Relaxed structures: K2CdTiO4

In K2CdTiO4, one Ti atom in 4 was replaced by V, Zr or Hf. All runs used one cell of 32 atoms, in which the atoms and the lattice relaxed.

K2CdTiO4 (I-4), relaxed in r2SCAN (VASP) (doubtful: two programs disagree under PBEsol):
{"group": "I-4", "cell": {"a": 5.92, "c": 7.955}, "sites": [["Cd", "2b", 0, 0, 0.5], ["K", "2a", 0, 0, 0], ["K", "2c", 0, 0.5, 0.25], ["O", "8g", 0.1524, 0.7122, 0.6273], ["Ti", "2d", 0, 0.5, 0.75]]}

K2CdTiO4 (I-4), relaxed in PBEsol (VASP) (doubtful: two programs disagree under PBEsol):
{"group": "I-4", "cell": {"a": 5.798, "c": 8.302}, "sites": [["Cd", "2b", 0, 0, 0.5], ["K", "2a", 0, 0, 0], ["K", "2d", 0, 0.5, 0.75], ["O", "8g", 0.1542, 0.7161, 0.3682], ["Ti", "2c", 0, 0.5, 0.25]]}

K2CdTiO4 (I-4), relaxed in vdW-DF3-opt1 (Quantum ESPRESSO):
{"group": "I-4", "cell": {"a": 5.908, "c": 7.748}, "sites": [["Cd", "2b", 0, 0, 0.5], ["K", "2a", 0, 0, 0], ["K", "2c", 0, 0.5, 0.25], ["O", "8g", 0.1559, 0.7109, 0.625], ["Ti", "2d", 0, 0.5, 0.75]]}

V substituting for Ti in K2CdTiO4 (I-4), 1 in 4, spin-polarized, relaxed in r2SCAN (VASP):
{"group": "I-4", "cell": {"a": 8.387, "c": 15.797}, "sites": [["Cd", "8g", 0.248, 0.7499, 0.3774], ["K", "4e", 0, 0, 0.2542], ["K", "4f", 0, 0.5, 0.5024], ["K", "8g", 0.2481, 0.7513, 0.1283], ["O", "8g", 0.0249, 0.1752, 0.5639], ["O", "8g", 0.0281, 0.1831, 0.0612], ["O", "8g", 0.0302, 0.6821, 0.3115], ["O", "8g", 0.0334, 0.6807, 0.8123], ["Ti", "2a", 0, 0, 0], ["Ti", "2c", 0, 0.5, 0.25], ["Ti", "2d", 0, 0.5, 0.75], ["V", "2b", 0, 0, 0.5]]}

V substituting for Ti in K2CdTiO4 (I-4), 1 in 4, spin-polarized, relaxed in PBEsol (VASP) (doubtful: it relaxed to a cell whose proportions differ from the given one's by over 8%):
{"group": "I-4", "cell": {"a": 8.174, "c": 16.822}, "sites": [["Cd", "8g", 0.2471, 0.2516, 0.1257], ["K", "4e", 0, 0, 0.2495], ["K", "4f", 0, 0.5, 0.5012], ["K", "8g", 0.2492, 0.2499, 0.8749], ["O", "8g", 0.0282, 0.6862, 0.3085], ["O", "8g", 0.0299, 0.1867, 0.058], ["O", "8g", 0.0303, 0.1757, 0.5581], ["O", "8g", 0.0323, 0.684, 0.8095], ["Ti", "2a", 0, 0, 0], ["Ti", "2c", 0, 0.5, 0.25], ["Ti", "2d", 0, 0.5, 0.75], ["V", "2b", 0, 0, 0.5]]}

Zr substituting for Ti in K2CdTiO4 (I-4), 1 in 4, relaxed in r2SCAN (VASP):
{"group": "I-4", "cell": {"a": 8.381, "c": 16.216}, "sites": [["Cd", "8g", 0.245, 0.7522, 0.8744], ["K", "4e", 0, 0, 0.2541], ["K", "4f", 0, 0.5, 0.0001], ["K", "8g", 0.2443, 0.7536, 0.1315], ["O", "8g", 0.0267, 0.1954, 0.5661], ["O", "8g", 0.0294, 0.1817, 0.0608], ["O", "8g", 0.0299, 0.685, 0.808], ["O", "8g", 0.0342, 0.6814, 0.3105], ["Ti", "2a", 0, 0, 0], ["Ti", "2c", 0, 0.5, 0.25], ["Ti", "2d", 0, 0.5, 0.75], ["Zr", "2b", 0, 0, 0.5]]}

Zr substituting for Ti in K2CdTiO4 (I-4), 1 in 4, relaxed in PBEsol (VASP):
{"group": "I-4", "cell": {"a": 8.214, "c": 16.885}, "sites": [["Cd", "8g", 0.2445, 0.7526, 0.874], ["K", "4e", 0, 0, 0.258], ["K", "4f", 0, 0.5, 0.0004], ["K", "8g", 0.2428, 0.7548, 0.1308], ["O", "8g", 0.0272, 0.1975, 0.5645], ["O", "8g", 0.0309, 0.6879, 0.8058], ["O", "8g", 0.0312, 0.1845, 0.0584], ["O", "8g", 0.035, 0.6835, 0.3088], ["Ti", "2a", 0, 0, 0], ["Ti", "2c", 0, 0.5, 0.25], ["Ti", "2d", 0, 0.5, 0.75], ["Zr", "2b", 0, 0, 0.5]]}

Hf substituting for Ti in K2CdTiO4 (I-4), 1 in 4, relaxed in r2SCAN (VASP) (doubtful: two programs disagree under PBEsol):
{"group": "I-4", "cell": {"a": 8.377, "c": 16.185}, "sites": [["Cd", "8g", 0.2459, 0.7519, 0.8746], ["Hf", "2b", 0, 0, 0.5], ["K", "4e", 0, 0, 0.2539], ["K", "4f", 0, 0.5, 0.5007], ["K", "8g", 0.2447, 0.7533, 0.1309], ["O", "8g", 0.0267, 0.193, 0.5656], ["O", "8g", 0.0296, 0.1819, 0.0607], ["O", "8g", 0.0303, 0.6845, 0.8085], ["O", "8g", 0.0336, 0.6816, 0.3105], ["Ti", "2a", 0, 0, 0], ["Ti", "2c", 0, 0.5, 0.25], ["Ti", "2d", 0, 0.5, 0.75]]}

Hf substituting for Ti in K2CdTiO4 (I-4), 1 in 4, relaxed in PBEsol (VASP) (doubtful: two programs disagree under PBEsol):
{"group": "I-4", "cell": {"a": 8.211, "c": 16.857}, "sites": [["Cd", "8g", 0.2453, 0.7522, 0.8742], ["Hf", "2b", 0, 0, 0.5], ["K", "4e", 0, 0, 0.2573], ["K", "4f", 0, 0.5, 0], ["K", "8g", 0.2434, 0.7545, 0.1303], ["O", "8g", 0.0272, 0.1957, 0.5639], ["O", "8g", 0.0312, 0.6875, 0.8062], ["O", "8g", 0.0313, 0.1847, 0.0584], ["O", "8g", 0.0346, 0.6838, 0.3088], ["Ti", "2a", 0, 0, 0], ["Ti", "2c", 0, 0.5, 0.25], ["Ti", "2d", 0, 0.5, 0.75]]}

Hf substituting for Ti in K2CdTiO4 (I-4), 1 in 4, relaxed in vdW-DF3-opt1 (Quantum ESPRESSO):
{"group": "I-4", "cell": {"a": 8.376, "c": 15.695}, "sites": [["Cd", "8g", 0.2462, 0.7518, 0.8752], ["Hf", "2b", 0, 0, 0.5], ["K", "4e", 0, 0, 0.2515], ["K", "4f", 0, 0.5, 0.5006], ["K", "8g", 0.2452, 0.7529, 0.1322], ["O", "8g", 0.0234, 0.1953, 0.5671], ["O", "8g", 0.0262, 0.1826, 0.0623], ["O", "8g", 0.0286, 0.6853, 0.8097], ["O", "8g", 0.0315, 0.6827, 0.3117], ["Ti", "2a", 0, 0, 0], ["Ti", "2c", 0, 0.5, 0.25], ["Ti", "2d", 0, 0.5, 0.75]]}
